Relaxed surfaces of LiS5Cd3In (Pm)

Miller indices refer to the conventional cell with roughly a = 7.1 Å, b = 4.1 Å, c = 16.0 Å, beta = 98.5°. A slab's termination, or an adsorbate's site, needn't be the most stable one. Unless it was free, the lattice is the bulk crystal's, which may come from another functional.

A (001) slab (6 Cd, 2 In, 2 Li and 10 S atoms), relaxed in r2SCAN+rVV10 with the first 4 atoms held:
20
Lattice="4.0844 0 0 0 7.1026 0 0 0 27.7186" pbc="T T F"
S 0 4.728 13.839
Li 2.042 5.902 13.843
S 2.042 1.142 13.87
Li 0 2.348 13.859
S 2.042 1.15 7.013
S 0 4.768 7.142
Cd 0 2.312 7.907
In 2.042 5.984 7.892
S 2.042 5.949 10.437
S 0 2.373 10.482
Cd 0 4.728 11.318
Cd 2.042 1.219 11.364
Cd 2.042 1.203 16.381
Cd 0 4.72 16.354
S 0 2.378 17.237
S 2.042 5.922 17.272
Cd 0 2.44 19.811
In 2.042 5.872 19.818
S 0 7.086 20.569
S 2.042 3.605 20.701

A (001) slab (12 Cd, 4 In, 4 Li and 20 S atoms), relaxed in r2SCAN+rVV10 with the first 24 atoms held:
40
Lattice="4.0844 0 0 0 7.1026 0 0 0 43.6941" pbc="T T F"
S 0 4.728 13.839
Li 2.042 5.902 13.843
S 2.042 1.142 13.87
Li 0 2.348 13.859
Cd 0 4.744 16.333
Cd 2.042 1.184 16.358
S 0 2.383 17.144
S 2.042 5.919 17.253
Cd 0 2.437 19.682
In 2.042 5.888 19.794
S 0 0.011 20.424
S 2.042 3.584 20.529
S 2.042 5.978 23.166
S 0 2.441 23.264
In 2.042 3.67 23.884
Cd 0 0.018 24.015
S 2.042 3.645 26.43
S 0 0.076 26.553
Cd 0 2.45 27.311
Cd 2.042 5.998 27.361
Li 0 0.056 29.835
S 0 2.436 29.814
Li 2.042 3.61 29.819
S 2.042 5.952 29.845
S 2.042 1.15 7.013
S 0 4.768 7.142
Cd 0 2.312 7.907
In 2.042 5.984 7.892
S 2.042 5.949 10.437
S 0 2.373 10.482
Cd 0 4.728 11.318
Cd 2.042 1.219 11.364
Cd 0 2.428 32.329
Cd 2.042 6.013 32.356
S 0 0.086 33.212
S 2.042 3.63 33.248
Cd 0 0.148 35.787
In 2.042 3.58 35.793
S 0 4.793 36.545
S 2.042 1.312 36.677
